Relaxed structures from a DFT study of Al at the Σ27 (115)[1-10] symmetric tilt grain boundary in fcc Cu

They can include metastable forms and reference structures, such as a clean host or a free molecule. Learned potentials proposed many of the starting structures, and made any amorphous part.

A bicrystal and its third vector (AlCu215), relaxed in r2SCAN:
216
Lattice="7.5851 0 0 0 13.1378 0.0029 -0.0001 0.0056 25.0127" pbc="T T T"
Cu 2.517 7.567 0.287
Cu 5.045 7.566 0.287
Cu 7.574 7.566 0.287
Cu 1.253 2.952 0.719
Cu 3.781 2.953 0.72
Cu 6.309 2.953 0.719
Cu 1.253 5.505 1.007
Cu 3.781 5.506 1.007
Cu 6.31 5.505 1.007
Cu 2.517 10.712 0.96
Cu 5.046 10.712 0.96
Cu 7.574 10.713 0.96
Cu 1.253 12.792 1.395
Cu 3.781 12.792 1.394
Cu 6.309 12.792 1.395
Cu 1.253 8.721 2.044
Cu 3.782 8.72 2.044
Cu 6.31 8.721 2.044
Cu 2.517 1.594 2.29
Cu 5.046 1.594 2.29
Cu 7.573 1.594 2.29
Cu 2.517 4.095 2.639
Cu 5.046 4.095 2.638
Cu 7.574 4.094 2.639
Cu 2.517 6.682 3.011
Cu 5.047 6.682 3.012
Cu 7.574 6.681 3.011
Cu 1.252 10.976 3.093
Cu 3.781 10.976 3.092
Cu 6.31 10.975 3.093
Cu 1.252 0.132 3.821
Cu 3.781 0.133 3.82
Cu 6.31 0.132 3.821
Cu 1.253 2.546 4.24
Cu 3.782 2.546 4.239
Cu 6.31 2.546 4.24
Cu 2.517 9.145 4.184
Cu 5.046 9.145 4.184
Cu 7.574 9.143 4.183
Cu 1.254 4.981 4.612
Cu 3.782 4.982 4.611
Cu 6.311 4.981 4.612
Cu 2.518 11.625 5.17
Cu 5.045 11.626 5.17
Cu 7.574 11.625 5.172
Cu 1.254 7.341 5.25
Cu 3.782 7.341 5.251
Cu 6.31 7.341 5.251
Cu 2.518 0.904 5.819
Cu 5.045 0.904 5.819
Cu 7.574 0.905 5.818
Cu 2.518 3.289 6.248
Cu 5.046 3.288 6.248
Cu 7.575 3.289 6.25
Cu 1.253 9.859 6.259
Cu 3.782 9.86 6.259
Cu 6.311 9.859 6.259
Cu 2.519 5.674 6.679
Cu 5.047 5.674 6.679
Cu 7.575 5.675 6.678
Cu 2.519 8.089 7.337
Cu 5.046 8.089 7.338
Cu 7.575 8.087 7.338
Cu 1.258 12.371 7.252
Cu 3.782 12.374 7.256
Cu 6.305 12.371 7.253
Cu 1.259 1.598 7.889
Cu 3.782 1.594 7.889
Cu 6.306 1.598 7.889
Cu 1.254 4.033 8.256
Cu 3.783 4.031 8.256
Cu 6.312 4.033 8.256
Cu 2.522 10.567 8.337
Cu 5.043 10.567 8.337
Cu 7.575 10.561 8.337
Cu 1.255 6.44 8.681
Cu 3.784 6.441 8.682
Cu 6.311 6.44 8.681
Cu 1.256 8.727 9.423
Cu 3.782 8.73 9.424
Cu 6.31 8.726 9.423
Cu 2.528 13.026 9.515
Cu 5.035 13.026 9.515
Al 7.574 13.028 9.523
Cu 2.523 2.488 9.865
Cu 5.043 2.488 9.865
Cu 7.576 2.499 9.87
Cu 2.519 4.979 10.208
Cu 5.048 4.979 10.209
Cu 7.576 4.984 10.21
Cu 1.261 10.966 10.494
Cu 3.783 10.971 10.493
Cu 6.304 10.966 10.494
Cu 1.256 6.907 11.117
Cu 3.783 6.906 11.116
Cu 6.311 6.907 11.117
Cu 1.261 1.105 11.523
Cu 3.783 1.098 11.519
Cu 6.304 1.105 11.523
Cu 2.52 8.976 11.566
Cu 5.046 8.976 11.565
Cu 7.575 8.979 11.562
Cu 1.256 3.64 11.792
Cu 3.783 3.633 11.788
Cu 6.311 3.64 11.791
Cu 2.522 12.17 12.23
Cu 5.044 12.17 12.23
Cu 7.575 12.172 12.227
Cu 2.52 5.581 12.804
Cu 5.047 5.581 12.804
Cu 7.576 5.584 12.804
Cu 1.254 10.205 13.22
Cu 3.783 10.203 13.222
Cu 6.312 10.205 13.219
Cu 2.52 2.462 13.484
Cu 5.047 2.462 13.483
Cu 7.576 2.457 13.479
Cu 1.255 7.644 13.523
Cu 3.783 7.643 13.524
Cu 6.311 7.644 13.523
Cu 1.255 0.374 13.913
Cu 3.783 0.376 13.912
Cu 6.311 0.374 13.913
Cu 1.254 4.445 14.569
Cu 3.783 4.445 14.571
Cu 6.312 4.445 14.569
Cu 2.52 11.565 14.795
Cu 5.047 11.565 14.795
Cu 7.576 11.565 14.794
Cu 2.519 9.067 15.146
Cu 5.047 9.067 15.146
Cu 7.575 9.068 15.145
Cu 2.518 6.482 15.529
Cu 5.047 6.482 15.529
Cu 7.575 6.483 15.53
Cu 1.255 2.186 15.614
Cu 3.784 2.185 15.616
Cu 6.313 2.186 15.613
Cu 1.255 13.024 16.334
Cu 3.783 13.024 16.334
Cu 6.312 13.024 16.334
Cu 2.519 4.015 16.706
Cu 5.048 4.015 16.705
Cu 7.576 4.015 16.705
Cu 1.254 10.616 16.75
Cu 6.311 10.616 16.749
Cu 3.783 10.616 16.751
Cu 1.254 8.184 17.122
Cu 3.782 8.183 17.122
Cu 6.311 8.183 17.123
Cu 2.518 1.528 17.689
Cu 5.048 1.528 17.689
Cu 7.576 1.528 17.688
Cu 1.254 5.825 17.761
Cu 3.783 5.825 17.761
Cu 6.311 5.824 17.761
Cu 2.518 12.254 18.336
Cu 5.047 12.254 18.336
Cu 7.575 12.254 18.336
Cu 1.254 3.297 18.771
Cu 3.783 3.297 18.771
Cu 6.311 3.298 18.771
Cu 2.518 9.872 18.762
Cu 5.047 9.872 18.762
Cu 7.575 9.871 18.76
Cu 2.518 7.488 19.191
Cu 5.046 7.488 19.191
Cu 7.575 7.488 19.191
Cu 1.254 0.78 19.772
Cu 3.783 0.78 19.771
Cu 6.311 0.78 19.772
Cu 2.518 5.073 19.841
Cu 5.046 5.073 19.842
Cu 7.575 5.073 19.842
Cu 1.254 11.561 20.405
Cu 3.782 11.561 20.405
Cu 6.311 11.561 20.405
Cu 2.518 2.585 20.84
Cu 5.046 2.585 20.84
Cu 7.575 2.585 20.84
Cu 1.253 9.127 20.771
Cu 3.782 9.126 20.772
Cu 6.311 9.127 20.771
Cu 1.253 6.716 21.191
Cu 3.781 6.716 21.191
Cu 6.31 6.716 21.191
Cu 1.254 4.421 21.921
Cu 3.781 4.421 21.921
Cu 6.309 4.421 21.921
Cu 2.518 0.125 22.009
Cu 5.046 0.126 22.008
Cu 7.575 0.126 22.009
Cu 2.517 10.674 22.375
Cu 5.046 10.674 22.375
Cu 7.574 10.674 22.376
Cu 2.517 8.176 22.722
Cu 5.046 8.176 22.722
Cu 7.574 8.175 22.723
Cu 1.253 2.167 22.978
Cu 3.782 2.167 22.978
Cu 6.31 2.168 22.978
Cu 1.253 6.238 23.619
Cu 3.781 6.238 23.618
Cu 6.309 6.238 23.619
Cu 1.253 12.084 24.008
Cu 3.782 12.084 24.006
Cu 6.31 12.083 24.008
Cu 2.517 4.16 24.056
Cu 5.045 4.16 24.056
Cu 7.574 4.16 24.055
Cu 1.252 9.532 24.295
Cu 3.781 9.532 24.294
Cu 6.31 9.531 24.295
Cu 2.517 1.007 24.73
Cu 5.045 1.007 24.729
Cu 7.574 1.007 24.73

A bicrystal and its third vector (AlCu71), relaxed in r2SCAN:
72
Lattice="2.5284 0 0 0 13.1378 0.0075 0.0004 0.0142 25.0227" pbc="T T T"
Cu 2.526 7.564 0.272
Cu 1.262 2.96 0.727
Cu 1.262 5.507 1.003
Cu 2.526 10.722 0.951
Cu 1.262 12.799 1.391
Cu 1.262 8.723 2.026
Cu 2.526 1.599 2.293
Cu 2.526 4.102 2.64
Cu 2.526 6.686 3.011
Cu 1.263 10.979 3.085
Cu 1.262 0.134 3.817
Cu 1.262 2.551 4.237
Cu 2.527 9.142 4.165
Cu 1.262 4.986 4.614
Cu 2.527 11.623 5.163
Cu 1.263 7.347 5.25
Cu 2.527 0.906 5.809
Cu 2.526 3.29 6.248
Cu 1.263 9.851 6.242
Cu 2.527 5.677 6.677
Cu 1.263 12.365 7.247
Cu 2.527 8.085 7.34
Cu 1.262 1.598 7.888
Cu 1.262 4.038 8.253
Cu 2.527 10.535 8.324
Cu 1.263 6.438 8.684
Cu 1.263 8.716 9.434
Al 2.527 13.027 9.521
Cu 2.527 2.517 9.874
Cu 2.527 4.986 10.214
Cu 1.263 10.965 10.494
Cu 1.263 6.905 11.126
Cu 1.263 1.111 11.529
Cu 2.527 8.976 11.574
Cu 1.263 3.65 11.802
Cu 2.527 12.167 12.25
Cu 2.527 5.586 12.815
Cu 1.263 10.202 13.232
Cu 2.527 2.466 13.49
Cu 1.263 7.646 13.536
Cu 1.263 0.38 13.927
Cu 1.263 4.452 14.581
Cu 2.527 11.566 14.805
Cu 2.527 9.071 15.159
Cu 2.527 6.488 15.546
Cu 1.263 2.192 15.622
Cu 1.263 13.03 16.343
Cu 2.527 4.022 16.713
Cu 1.263 10.622 16.761
Cu 1.263 8.191 17.135
Cu 2.527 1.537 17.694
Cu 1.263 5.831 17.773
Cu 2.527 12.262 18.343
Cu 1.263 3.308 18.776
Cu 2.527 9.881 18.773
Cu 2.527 7.497 19.201
Cu 1.263 0.79 19.773
Cu 2.527 5.082 19.851
Cu 1.263 11.57 20.411
Cu 2.527 2.596 20.842
Cu 1.263 9.137 20.781
Cu 1.263 6.727 21.199
Cu 1.263 4.43 21.927
Cu 2.527 0.136 22.003
Cu 2.527 10.687 22.383
Cu 2.527 8.19 22.732
Cu 1.263 2.172 22.977
Cu 1.263 6.244 23.621
Cu 1.263 12.11 24.008
Cu 2.527 4.164 24.06
Cu 1.263 9.552 24.302
Cu 2.527 1.035 24.742
